Relaxed point defects in InNbO4 (P2/c)

Each is one defect in a periodic cell, named by the atoms that it adds and removes. Nearby atoms may have rearranged, and its site needn't be the most stable one. Unless it was free, the lattice is the bulk crystal's, which may come from another functional.

One interstitial Nb atom (In16Nb17O64, charge +5), loosely relaxed in r2SCAN:
97
Lattice="9.7167 -5.7972 0.0095 -9.7167 -5.7972 -0.0095 0.1937 -5.7972 -10.3054" pbc="T T T"
O 3.984 -12.195 -9.976
O -0.848 -6.39 -10.012
O -5.666 -12.192 -9.928
O -0.857 -12.22 -9.933
O -1.097 -15.159 -9.763
O -1.114 -9.367 -9.82
O 3.837 -9.366 -9.756
O -5.931 -9.296 -9.843
Nb 5.059 -10.708 -9.22
Nb 0.221 -16.352 -9.081
Nb 0.096 -10.572 -9.052
Nb -4.623 -10.447 -9.147
In 2.519 -13.412 -8.981
In -2.224 -7.597 -9.01
In 2.61 -7.644 -9.004
In -2.246 -13.476 -8.921
O 1.381 -9.32 -8.316
O 1.377 -15.12 -8.197
O -3.433 -9.334 -8.205
O 6.006 -12.18 -8.044
O -3.616 -12.113 -8.036
O 6.205 -9.464 -8.007
O 1.309 -6.351 -8.017
O 1.289 -12.074 -7.877
O -0.916 -5.422 -7.588
O -5.814 -10.854 -7.463
O -0.9 -11.044 -7.377
O 3.965 -10.819 -7.315
O -1.063 -8.071 -7.274
O -1.167 -13.946 -7.154
O -6.02 -7.988 -7.224
O 3.84 -7.924 -7.178
In 2.117 -10.038 -6.549
Nb 0.204 -6.898 -6.478
Nb 0.044 -12.693 -6.372
Nb -4.737 -12.057 -6.43
In -7.255 -9.686 -6.412
In -2.214 -9.691 -6.448
Nb 4.985 -9.255 -6.415
Nb -4.736 -6.907 -6.431
In 7.85 -10.041 -6.298
O 1.419 -8.146 -5.697
O 6.123 -7.916 -5.662
O 1.312 -13.863 -5.575
O -3.451 -7.989 -5.637
O 6.001 -10.821 -5.524
O 1.139 -5.239 -5.481
O -3.659 -10.854 -5.399
O 1.156 -11.208 -5.273
O -1.041 -6.277 -4.976
O -1.062 -12.149 -4.836
O 3.762 -9.462 -4.831
O -5.759 -6.382 -4.807
O 3.856 -6.314 -4.819
O -6.036 -9.335 -4.656
O -1.131 -9.321 -4.655
O -1.138 -3.524 -4.539
In 2.495 -7.681 -3.925
In -2.273 -7.615 -3.872
Nb 0.028 -10.552 -3.773
In -7.241 -7.6 -3.847
In 7.352 -7.643 -3.836
Nb 0.148 -4.772 -3.799
Nb -4.844 -10.447 -3.711
Nb 4.907 -10.711 -3.619
O 1.345 -9.361 -3.087
O 6.125 -9.365 -3.086
O -3.539 -9.295 -3.016
O 1.36 -3.57 -3.032
O -3.736 -6.399 -2.874
O 1.102 -6.422 -2.922
O 5.909 -6.395 -2.925
O 1.094 -12.187 -2.846
O -1.018 -5.26 -2.257
O -1.044 -11.056 -2.229
O 3.642 -8.099 -2.165
O -5.958 -5.25 -2.186
O -6.057 -8.046 -2.074
O -1.213 -8.042 -2.08
O 3.845 -5.194 -2.145
O -1.247 -2.269 -2.081
Nb 4.878 -6.94 -1.356
In -2.334 -9.717 -1.28
In 2.39 -9.715 -1.264
Nb 0.027 -6.851 -1.274
In -2.37 -3.947 -1.327
Nb 0.026 -1.119 -1.275
Nb -4.824 -6.942 -1.184
In 2.423 -3.948 -1.218
O 1.264 -8.043 -0.465
O 6.112 -8.045 -0.468
O 1.301 -2.266 -0.467
O -3.591 -8.102 -0.373
O -3.793 -5.194 -0.4
O 6.007 -5.249 -0.361
O 1.094 -11.053 -0.324
O 1.069 -5.26 -0.29

One interstitial Nb atom (In16Nb17O64, charge +4, atomic moments summing to 0.9 μB), loosely relaxed in r2SCAN:
97
Lattice="9.7167 -5.7972 0.0095 -9.7167 -5.7972 -0.0095 0.1937 -5.7972 -10.3054" pbc="T T T"
O 3.976 -12.191 -9.976
O -0.85 -6.395 -10.001
O -5.693 -12.186 -9.949
O -0.859 -12.223 -9.939
O -1.104 -15.162 -9.771
O -1.12 -9.37 -9.817
O 3.825 -9.369 -9.76
O -5.932 -9.299 -9.835
Nb 5.042 -10.703 -9.201
Nb 0.208 -16.35 -9.069
Nb 0.091 -10.576 -9.05
Nb -4.648 -10.462 -9.091
In 2.526 -13.42 -8.981
In -2.236 -7.606 -9.007
In 2.586 -7.633 -9.024
In -2.249 -13.474 -8.931
O 1.357 -9.315 -8.322
O 1.383 -15.131 -8.196
O -3.432 -9.325 -8.205
O -3.619 -12.13 -8.055
O 6.009 -12.177 -8.045
O 6.196 -9.442 -8.011
O 1.27 -6.355 -8.022
O 1.289 -12.075 -7.895
O -0.931 -5.39 -7.561
O -5.79 -10.871 -7.46
O -0.901 -11.04 -7.375
O 3.967 -10.829 -7.318
O -1.086 -8.071 -7.256
O -1.138 -13.933 -7.177
O -6.018 -7.981 -7.226
O 3.719 -7.922 -7.214
In 2.143 -9.99 -6.558
Nb 0.178 -6.892 -6.473
Nb 0.07 -12.689 -6.378
Nb -4.736 -12.232 -6.43
In -7.217 -9.716 -6.421
In -2.252 -9.718 -6.436
Nb 4.983 -9.212 -6.421
Nb -4.736 -6.891 -6.43
In 7.819 -9.99 -6.288
O 1.387 -8.135 -5.675
O 1.333 -13.866 -5.592
O -3.453 -7.981 -5.633
O 6.244 -7.92 -5.628
O 5.997 -10.831 -5.522
O 1.145 -5.24 -5.478
O -3.681 -10.871 -5.4
O 1.173 -11.182 -5.294
O -1.042 -6.278 -4.957
O -1.025 -12.151 -4.831
O 3.767 -9.441 -4.831
O -5.764 -6.379 -4.806
O 3.863 -6.332 -4.798
O -6.037 -9.325 -4.655
O -1.137 -9.331 -4.654
O -1.111 -3.517 -4.533
In 2.496 -7.678 -3.918
In -2.28 -7.621 -3.869
Nb 0.039 -10.551 -3.783
Nb -4.821 -10.462 -3.767
In -7.233 -7.607 -3.85
In 7.376 -7.631 -3.819
Nb 0.154 -4.778 -3.802
Nb 4.921 -10.7 -3.642
O 1.351 -9.364 -3.079
O 6.138 -9.368 -3.083
O -3.537 -9.299 -3.025
O 1.368 -3.574 -3.035
O 1.097 -12.19 -2.853
O -3.73 -6.392 -2.875
O 1.105 -6.426 -2.914
O 5.938 -6.39 -2.904
O -1.015 -5.256 -2.251
O -1.038 -11.051 -2.232
O 3.648 -8.099 -2.16
O -5.95 -5.243 -2.205
O 3.86 -5.2 -2.166
O -6.06 -8.034 -2.071
O -1.213 -8.044 -2.079
O -1.241 -2.273 -2.064
Nb 4.879 -6.924 -1.358
In -2.351 -9.722 -1.287
In 2.406 -9.723 -1.257
Nb 0.027 -6.851 -1.273
In -2.389 -3.957 -1.315
Nb 0.026 -1.109 -1.274
Nb -4.825 -6.922 -1.187
In 2.443 -3.959 -1.233
O 1.265 -8.046 -0.466
O 6.114 -8.033 -0.473
O 1.296 -2.272 -0.485
O -3.596 -8.098 -0.383
O -3.806 -5.199 -0.378
O 1.088 -11.049 -0.318
O 1.069 -5.256 -0.294
O 6.002 -5.242 -0.343

One interstitial In atom (In17Nb16O64, charge +3), loosely relaxed in r2SCAN:
97
Lattice="9.7167 -5.7972 0.0095 -9.7167 -5.7972 -0.0095 0.1937 -5.7972 -10.3054" pbc="T T T"
O -0.894 -12.135 -9.969
O -0.876 -6.343 -10.004
O -5.725 -12.198 -9.916
O 3.916 -12.139 -9.931
O -5.937 -9.304 -9.892
O -1.073 -15.149 -9.828
O -1.107 -9.338 -9.838
O 3.794 -9.338 -9.808
Nb -4.693 -10.469 -9.097
In -2.241 -7.642 -9.078
Nb 0.168 -16.338 -9.02
In -2.208 -13.463 -9.031
In 2.542 -13.462 -9.009
Nb 0.168 -10.48 -9.019
In 2.577 -7.642 -8.961
Nb 5.029 -10.469 -8.944
O 1.41 -15.149 -8.213
O -3.458 -9.338 -8.233
O 1.443 -9.337 -8.202
O 6.275 -9.305 -8.151
O 6.061 -12.198 -8.125
O -3.579 -12.139 -8.109
O 1.23 -12.135 -8.07
O 1.213 -6.342 -8.035
O -5.774 -10.997 -7.438
O -0.904 -10.994 -7.437
O 3.979 -11.004 -7.38
O -0.925 -5.184 -7.393
O -5.986 -8.078 -7.278
O -1.157 -8.021 -7.27
O -1.124 -13.825 -7.231
O 3.785 -8.029 -7.19
Nb -4.683 -6.921 -6.553
Nb 5.026 -6.715 -6.613
Nb 0.168 -12.632 -6.505
In -2.286 -9.769 -6.461
Nb 0.057 -6.819 -6.475
In -7.214 -9.779 -6.442
In 2.574 -9.751 -6.417
In 7.407 -9.713 -6.375
O 1.356 -13.849 -5.654
O 1.324 -8.064 -5.725
O -3.481 -8.059 -5.649
O 6.252 -7.917 -5.553
O 6.036 -11.077 -5.506
O -3.755 -10.985 -5.501
O 1.224 -11.032 -5.46
O 1.193 -5.274 -5.389
O -0.954 -12.042 -4.964
O -5.826 -6.516 -4.884
O 3.857 -6.468 -4.796
O -0.962 -6.369 -4.82
O -6.066 -9.386 -4.671
O -1.148 -9.335 -4.701
O -1.151 -3.493 -4.657
O 3.664 -9.532 -4.57
Nb -4.788 -10.492 -3.871
Nb 0.102 -10.523 -3.904
In 4.929 -8.058 -3.865
In -7.272 -7.683 -3.869
In -2.303 -7.684 -3.876
In 2.152 -7.497 -3.923
Nb -4.787 -5.171 -3.872
In 7.708 -7.497 -3.801
Nb 0.041 -4.726 -3.83
O 6.194 -9.532 -3.154
O -3.509 -9.386 -3.075
O 1.291 -9.289 -3.077
O 1.288 -3.537 -3.034
O 1.105 -12.165 -2.913
O -3.75 -6.517 -2.862
O 6 -6.469 -2.931
O 1.097 -6.245 -2.77
O -1.052 -11.071 -2.345
O -1.083 -5.236 -2.273
O 3.608 -7.916 -2.173
O -5.894 -5.279 -2.227
O 3.897 -5.187 -2.233
O -6.094 -8.06 -2.096
O -1.215 -8.051 -2.079
O -1.182 -2.266 -2.008
In 2.452 -9.713 -1.351
In -2.361 -9.779 -1.302
In -2.431 -3.953 -1.317
In 2.428 -3.971 -1.273
Nb 0.084 -1.021 -1.258
Nb -4.892 -6.922 -1.192
Nb -0.027 -6.834 -1.229
Nb 4.834 -6.716 -1.113
O -3.589 -8.077 -0.466
O 1.266 -8.027 -0.503
O 6.073 -8.029 -0.533
O 1.299 -2.222 -0.463
O -3.836 -5.207 -0.355
O 1.066 -10.98 -0.341
O 1.045 -5.196 -0.296
O 5.915 -5.2 -0.297

One interstitial In atom (In17Nb16O64, charge +1), loosely relaxed in r2SCAN:
97
Lattice="9.7167 -5.7972 0.0095 -9.7167 -5.7972 -0.0095 0.1937 -5.7972 -10.3054" pbc="T T T"
O -5.74 -12.139 -9.968
O -0.893 -12.149 -9.992
O -0.884 -6.305 -10.011
O -1.065 -15.127 -9.875
O 3.883 -12.043 -9.937
O -5.904 -9.245 -9.907
O -1.107 -9.33 -9.802
O 3.786 -9.271 -9.786
Nb -4.672 -10.458 -9.116
In -2.237 -7.613 -9.063
Nb 0.146 -16.299 -9.013
In -2.229 -13.445 -9.03
In 2.574 -13.423 -9.041
Nb 0.182 -10.48 -9.024
In 2.578 -7.567 -8.985
Nb 5.002 -10.445 -8.945
O 1.401 -15.098 -8.241
O -3.593 -12.087 -8.156
O -3.436 -9.327 -8.239
O 1.426 -9.309 -8.216
O 6.333 -9.346 -8.222
O 6.052 -12.188 -8.109
O 1.248 -12.113 -8.094
O 1.187 -6.317 -8.043
O -0.903 -10.988 -7.45
O -5.806 -10.94 -7.513
O 3.973 -10.979 -7.356
O -0.93 -5.176 -7.407
O -1.087 -13.828 -7.268
O -5.991 -8.05 -7.298
O -1.134 -8.009 -7.259
O 3.678 -7.952 -7.23
Nb 4.997 -6.696 -6.62
Nb 0.178 -12.628 -6.534
In -2.291 -9.774 -6.455
In -7.209 -9.736 -6.476
Nb -4.687 -6.902 -6.536
Nb 0.096 -6.819 -6.453
In 2.612 -9.67 -6.434
In 7.403 -9.743 -6.378
O 6.114 -8.054 -5.975
O 1.357 -13.825 -5.658
O -3.479 -8.071 -5.672
O 1.354 -8.024 -5.651
O 6.009 -11.096 -5.488
O -3.735 -10.999 -5.468
O 1.28 -10.965 -5.488
O 1.196 -5.239 -5.435
O -0.88 -11.993 -5.014
O -5.869 -6.55 -4.908
O -0.996 -6.352 -4.863
O -6.096 -9.396 -4.682
O -1.13 -9.313 -4.699
O 4.002 -6.505 -4.744
O -1.135 -3.53 -4.679
O 3.777 -9.389 -4.59
Nb 4.825 -10.929 -3.865
Nb 0.165 -10.482 -3.943
In 5.36 -8.029 -3.878
In -7.268 -7.707 -3.854
In -2.321 -7.657 -3.89
In 2.365 -7.536 -3.871
Nb -4.814 -10.489 -3.828
Nb 0.049 -4.738 -3.848
In 7.822 -7.342 -3.682
O -3.536 -9.327 -3.091
O 1.364 -9.304 -3.069
O 1.078 -12.176 -2.956
O -3.627 -4.02 -2.992
O 1.277 -3.549 -3.035
O -3.843 -6.608 -2.898
O 1.054 -6.349 -2.867
O 5.945 -6.125 -2.645
O -1.045 -11.08 -2.391
O -6.024 -5.366 -2.273
O -1.069 -5.25 -2.276
O 3.723 -5.198 -2.264
O 3.766 -7.979 -2.219
O -6.109 -8.103 -2.083
O -1.225 -8.075 -2.095
O -1.065 -2.307 -1.908
In -2.396 -9.812 -1.333
In 2.503 -9.703 -1.326
Nb -0.031 -6.847 -1.271
In -2.393 -3.94 -1.289
Nb -4.879 -6.934 -1.229
In 2.413 -3.946 -1.24
Nb 0.114 -0.971 -1.242
Nb 4.84 -6.693 -1.135
O -3.589 -8.075 -0.472
O 1.306 -7.999 -0.544
O 6.106 -7.998 -0.518
O 1.326 -2.188 -0.458
O -3.838 -5.207 -0.39
O 1.087 -10.947 -0.317
O 1.018 -5.188 -0.329
O 5.902 -5.152 -0.237

One interstitial In atom (In17Nb16O64, charge +2, atomic moments summing to 0.9 μB), loosely relaxed in r2SCAN:
97
Lattice="9.7167 -5.7972 0.0095 -9.7167 -5.7972 -0.0095 0.1937 -5.7972 -10.3054" pbc="T T T"
O -0.899 -12.135 -9.964
O -0.873 -6.336 -10.004
O -5.733 -12.19 -9.933
O 3.905 -12.102 -9.909
O -5.927 -9.297 -9.901
O -1.072 -15.136 -9.823
O -1.099 -9.332 -9.837
O 3.787 -9.319 -9.806
Nb -4.684 -10.469 -9.093
In -2.248 -7.631 -9.079
Nb 0.168 -16.327 -9.019
In -2.229 -13.453 -9.016
In 2.564 -13.451 -9.025
Nb 0.168 -10.479 -9.019
In 2.584 -7.631 -8.96
Nb 5.017 -10.469 -8.946
O 1.408 -15.135 -8.218
O -3.451 -9.318 -8.234
O 1.435 -9.33 -8.202
O 6.069 -12.191 -8.107
O -3.568 -12.102 -8.131
O 1.235 -12.135 -8.074
O 6.265 -9.299 -8.141
O 1.21 -6.335 -8.034
O -5.792 -10.985 -7.484
O -0.897 -10.991 -7.433
O 3.979 -11.011 -7.362
O -0.923 -5.173 -7.39
O -5.985 -8.083 -7.282
O -1.153 -8.017 -7.271
O -1.119 -13.824 -7.227
O 3.758 -8.037 -7.19
Nb 5.01 -6.718 -6.614
Nb 0.177 -12.636 -6.511
In -7.206 -9.786 -6.453
In -2.294 -9.772 -6.467
Nb -4.686 -6.927 -6.549
Nb 0.059 -6.817 -6.474
In 2.577 -9.745 -6.423
In 7.392 -9.71 -6.372
O 1.36 -13.855 -5.654
O 1.317 -8.062 -5.713
O -3.477 -8.07 -5.648
O 6.254 -7.938 -5.551
O 6.049 -11.097 -5.498
O -3.741 -10.991 -5.493
O 1.232 -11.032 -5.462
O 1.195 -5.271 -5.384
O -0.94 -12.047 -4.966
O -5.819 -6.542 -4.886
O 3.857 -6.463 -4.803
O -0.965 -6.37 -4.819
O -6.067 -9.395 -4.677
O -1.145 -9.339 -4.705
O -1.154 -3.494 -4.652
O 3.673 -9.557 -4.581
Nb -4.788 -10.501 -3.873
Nb 0.107 -10.524 -3.907
In 4.928 -8.062 -3.865
In -7.266 -7.689 -3.867
In -2.309 -7.691 -3.876
In 2.161 -7.484 -3.914
Nb -4.786 -5.17 -3.872
In 7.696 -7.484 -3.809
Nb 0.034 -4.726 -3.827
O 6.185 -9.554 -3.146
O -3.507 -9.396 -3.069
O 1.295 -9.292 -3.081
O 1.287 -3.54 -3.03
O 1.107 -12.166 -2.914
O -3.755 -6.543 -2.858
O 6 -6.465 -2.925
O 1.082 -6.247 -2.766
O -1.054 -11.07 -2.35
O -1.091 -5.235 -2.272
O 3.603 -7.938 -2.176
O -5.906 -5.3 -2.237
O 3.883 -5.195 -2.244
O -6.098 -8.071 -2.096
O -1.217 -8.057 -2.08
O -1.175 -2.264 -2.019
In 2.467 -9.711 -1.353
In -2.37 -9.786 -1.291
In 2.437 -3.975 -1.268
In -2.435 -3.949 -1.311
Nb 0.083 -1.019 -1.259
Nb -4.889 -6.926 -1.196
Nb -0.036 -6.838 -1.222
Nb 4.85 -6.719 -1.113
O -3.589 -8.082 -0.463
O 1.261 -8.026 -0.507
O 6.103 -8.036 -0.535
O 1.296 -2.219 -0.462
O -3.839 -5.213 -0.371
O 1.065 -10.97 -0.343
O 1.039 -5.193 -0.3
O 5.93 -5.186 -0.251

O in place of one Nb atom (In16Nb15O65, charge +1), loosely relaxed in r2SCAN:
96
Lattice="9.7167 -5.7972 0.0095 -9.7167 -5.7972 -0.0095 0.1937 -5.7972 -10.3054" pbc="T T T"
O -5.721 -12.206 -9.984
O -0.871 -12.206 -9.962
O 4.008 -12.134 -10.011
O -0.963 -6.443 -9.994
O -6.101 -9.409 -9.781
O -1.122 -9.386 -9.817
O 3.793 -9.367 -9.819
O -0.745 -15.134 -9.593
In 2.593 -13.33 -9.086
Nb -4.754 -10.554 -9.015
Nb 0.148 -10.537 -9.001
Nb 5.038 -10.533 -8.989
In -2.327 -7.654 -8.981
In 2.61 -7.692 -9.021
In -2.294 -13.337 -8.941
O 0.078 -15.857 -8.828
O 6.339 -9.345 -8.253
O 0.991 -15.073 -8.232
O 1.416 -9.398 -8.193
O -3.519 -9.344 -8.227
O 1.203 -12.193 -8.01
O 6.003 -12.189 -8.034
O -3.694 -12.121 -8.017
O 1.319 -6.433 -8.006
O -5.825 -11.012 -7.4
O -0.933 -11.021 -7.389
O 3.921 -10.992 -7.402
O -6.107 -8.055 -7.286
O -1.144 -8.06 -7.259
O -0.963 -5.236 -7.29
O -1.178 -13.78 -7.173
O 3.755 -8.061 -7.225
Nb 0.16 -6.794 -6.591
In -2.336 -9.729 -6.47
Nb -4.811 -6.874 -6.452
Nb 0.129 -12.632 -6.406
In -7.208 -9.792 -6.444
In 7.384 -9.757 -6.41
In 2.517 -9.736 -6.397
Nb 4.946 -6.846 -6.407
O -3.541 -8.036 -5.663
O 1.367 -13.863 -5.64
O 1.329 -8.043 -5.635
O 6.214 -8.044 -5.64
O 5.994 -11.054 -5.479
O -3.675 -11.012 -5.462
O 1.145 -11.018 -5.411
O 1.183 -5.234 -5.443
O -5.862 -6.389 -4.835
O -0.949 -6.367 -4.816
O 3.895 -6.363 -4.815
O -0.904 -12.187 -4.728
O -6.014 -9.355 -4.696
O -1.232 -9.333 -4.654
O 3.676 -9.352 -4.636
O -1.182 -3.556 -4.647
Nb -4.763 -10.519 -3.872
Nb 0.017 -10.471 -3.861
Nb 4.936 -10.542 -3.873
In -7.17 -7.715 -3.863
In -2.347 -7.6 -3.888
In 2.449 -7.593 -3.909
In 7.348 -7.642 -3.873
Nb 0.04 -4.771 -3.875
O 6.185 -9.35 -3.081
O -3.532 -9.32 -3.072
O 1.304 -9.318 -3.086
O 1.319 -3.552 -3.07
O -3.719 -6.391 -2.881
O 6.015 -6.343 -2.882
O 1.259 -12.057 -2.78
O 1.117 -6.364 -2.845
O 3.868 -5.175 -2.256
O -0.96 -11.027 -2.19
O -5.764 -5.188 -2.237
O -1.025 -5.24 -2.232
O -6.077 -8.03 -2.053
O 3.639 -7.969 -2.122
O -1.246 -2.303 -2.128
O -1.22 -8.097 -2.03
In 2.536 -9.658 -1.373
O -8.188 -5.787 -1.423
In -2.407 -9.779 -1.303
Nb -4.799 -6.864 -1.278
Nb 0.011 -6.851 -1.28
Nb 4.907 -6.81 -1.305
In -2.448 -3.984 -1.296
In 2.42 -3.983 -1.276
Nb -0.152 -1.161 -1.106
O 1.268 -8.089 -0.496
O 6.087 -8.053 -0.486
O -3.502 -8.047 -0.456
O 1.168 -2.368 -0.399
O 1.08 -5.278 -0.262
O -3.806 -5.226 -0.276
O 5.969 -5.208 -0.292

O in place of one Nb atom (In16Nb15O65, charge +3, atomic moments summing to 1.6 μB), loosely relaxed in r2SCAN:
96
Lattice="9.7167 -5.7972 0.0095 -9.7167 -5.7972 -0.0095 0.1937 -5.7972 -10.3054" pbc="T T T"
O -6.36 -12.032 -10.154
O -0.744 -6.443 -10.088
O -0.914 -12.187 -9.998
O 4.016 -12.098 -10.043
O -1.152 -9.391 -9.797
O -5.985 -9.281 -9.79
O 3.806 -9.326 -9.812
O -0.723 -15.024 -9.681
In 2.607 -13.285 -9.066
O 0.15 -15.768 -8.951
In -2.314 -13.333 -8.952
Nb 0.096 -10.592 -9.023
Nb 5.033 -10.541 -8.999
In 2.444 -7.869 -8.957
In -2.179 -7.517 -9.036
Nb -4.699 -10.378 -8.915
O 1.043 -15.006 -8.286
O 6.325 -9.338 -8.278
O -3.452 -9.258 -8.172
O -3.837 -12.147 -8.135
O 1.329 -9.449 -8.125
O 1.173 -12.192 -8.012
O 6.048 -12.195 -8.042
O 1.325 -6.346 -7.902
O -5.895 -10.981 -7.458
O -0.997 -11.079 -7.42
O 3.934 -11.029 -7.43
O -1.123 -5.447 -7.431
O -6.068 -8.059 -7.28
O -1.207 -13.82 -7.195
O -1.131 -8.044 -7.231
O 3.661 -8.042 -7.235
In 7.385 -9.757 -6.468
Nb -4.75 -6.911 -6.458
Nb 0.093 -12.666 -6.412
In -7.246 -9.767 -6.431
In -2.282 -9.771 -6.412
In 2.533 -9.827 -6.405
Nb 4.905 -6.845 -6.434
Nb 0.049 -6.875 -6.312
O 1.343 -13.883 -5.652
O 6.159 -8.039 -5.677
O -3.496 -8.065 -5.632
O 1.367 -8.054 -5.641
O -3.733 -11.011 -5.525
O 6.006 -11.039 -5.519
O 1.065 -5.206 -5.469
O 1.173 -11.076 -5.422
O -5.827 -6.382 -4.859
O 3.844 -6.32 -4.858
O -0.951 -12.199 -4.774
O -1.005 -6.414 -4.754
O -6.041 -9.323 -4.671
O 3.688 -9.312 -4.683
O -1.222 -3.587 -4.687
O -1.13 -9.4 -4.64
Nb 4.923 -10.52 -3.952
Nb -4.777 -10.502 -3.892
In 7.317 -7.667 -3.906
In -7.218 -7.632 -3.867
In 2.49 -7.577 -3.882
Nb 0.126 -10.582 -3.806
In -2.315 -7.767 -3.839
Nb 0.022 -4.707 -3.807
O 6.172 -9.394 -3.071
O 1.375 -9.342 -3.075
O 1.31 -3.548 -3.053
O -3.513 -9.378 -3.022
O -3.676 -6.435 -2.949
O 1.081 -6.365 -2.891
O 6.02 -6.349 -2.911
O 1.177 -12.169 -2.81
O -5.796 -5.208 -2.304
O 3.877 -5.183 -2.281
O 3.705 -7.948 -2.152
O -1.05 -5.229 -2.217
O -1.258 -2.359 -2.15
O -0.893 -11.025 -2.147
O -1.208 -8.105 -2.005
O -6.071 -7.995 -2.046
In 2.619 -9.589 -1.376
Nb -4.719 -6.828 -1.444
Nb 0.038 -6.852 -1.281
Nb 4.967 -6.795 -1.307
In -2.487 -3.992 -1.257
In 2.468 -4.005 -1.285
Nb -0.048 -1.227 -1.305
In -2.328 -9.803 -1.234
O -3.545 -7.993 -0.474
O 1.323 -8.045 -0.525
O 6.131 -8.038 -0.461
O 1.216 -2.406 -0.462
O -7.686 -5.658 -0.314
O 1.075 -5.272 -0.267
O -3.995 -5.243 -0.265
O 6.011 -5.221 -0.279

O in place of one Nb atom (In16Nb15O65, charge -1, atomic moments summing to 1.7 μB), loosely relaxed in r2SCAN:
96
Lattice="9.7167 -5.7972 0.0095 -9.7167 -5.7972 -0.0095 0.1937 -5.7972 -10.3054" pbc="T T T"
O -5.646 -12.208 -9.992
O -0.871 -12.173 -10.004
O 3.996 -12.124 -10.022
O -0.983 -6.438 -10.023
O -5.989 -9.352 -9.769
O -1.099 -9.376 -9.794
O 3.808 -9.345 -9.815
O -0.736 -15.005 -9.707
In 2.603 -13.356 -9.087
In 2.596 -7.603 -9.064
O 0.141 -15.75 -8.998
In -2.268 -13.334 -8.968
Nb -4.68 -10.534 -9.046
Nb 0.185 -10.523 -9.031
Nb 5.038 -10.536 -9.01
In -2.262 -7.635 -8.968
O 1.047 -15.012 -8.322
O 6.335 -9.349 -8.263
O -3.455 -9.359 -8.205
O 1.441 -9.363 -8.219
O 1.21 -12.178 -8.069
O 5.992 -12.216 -8.055
O -3.665 -12.128 -8.012
O 1.285 -6.43 -7.96
O -0.935 -11.048 -7.466
O -5.814 -11.003 -7.439
O 3.933 -11.005 -7.416
O -6.092 -8.054 -7.277
O 3.75 -8.028 -7.253
O -1.182 -13.82 -7.213
O -1.095 -8.129 -7.24
O -1.161 -5.426 -7.138
Nb 0.117 -12.635 -6.46
In -7.216 -9.797 -6.48
Nb 0.208 -6.895 -6.529
In -2.279 -9.786 -6.432
In 2.56 -9.742 -6.437
In 7.342 -9.688 -6.396
Nb -4.788 -6.886 -6.449
Nb 4.945 -6.823 -6.409
O 1.345 -13.888 -5.712
O -3.516 -8.046 -5.663
O 1.378 -8.089 -5.591
O 6.208 -7.994 -5.595
O -3.732 -10.98 -5.473
O 1.163 -11.031 -5.522
O 5.978 -11.038 -5.493
O 1.148 -5.239 -5.493
O -1.011 -12.152 -4.914
O -5.857 -6.404 -4.848
O -0.964 -6.392 -4.833
O 3.858 -6.366 -4.821
O 3.701 -9.369 -4.652
O -6.049 -9.348 -4.698
O -1.186 -3.559 -4.659
O -1.186 -9.412 -4.638
Nb 4.945 -10.565 -3.859
Nb -4.801 -10.513 -3.864
In -7.256 -7.668 -3.882
In -2.315 -7.688 -3.888
Nb 0.05 -4.769 -3.885
Nb 0.123 -10.614 -3.85
In 2.499 -7.657 -3.843
In 7.425 -7.61 -3.807
O 1.349 -9.384 -3.082
O 6.182 -9.366 -3.082
O 1.351 -3.62 -3.107
O 1.031 -12.237 -3.032
O -3.543 -9.353 -3.046
O -3.705 -6.415 -2.92
O 1.102 -6.399 -2.904
O 5.962 -6.369 -2.903
O -1.018 -11.017 -2.256
O -5.824 -5.25 -2.257
O -1.018 -5.238 -2.262
O 3.834 -5.2 -2.257
O 3.651 -8.05 -2.071
O -6.054 -8.031 -2.091
O -1.19 -2.234 -2.096
O -1.215 -8.084 -2.047
In -2.358 -9.788 -1.268
In 2.468 -9.783 -1.287
Nb -4.777 -6.871 -1.31
Nb 0.024 -6.846 -1.296
Nb 4.904 -6.84 -1.303
In 2.437 -3.95 -1.284
In -2.355 -3.885 -1.312
Nb 0.042 -0.93 -1.098
O -3.481 -8.047 -0.473
O 1.314 -8.023 -0.538
O 6.093 -8.038 -0.46
O -8.483 -5.386 -0.521
O 1.253 -2.336 -0.466
O -3.768 -5.184 -0.338
O 1.082 -5.249 -0.311
O 5.953 -5.201 -0.308
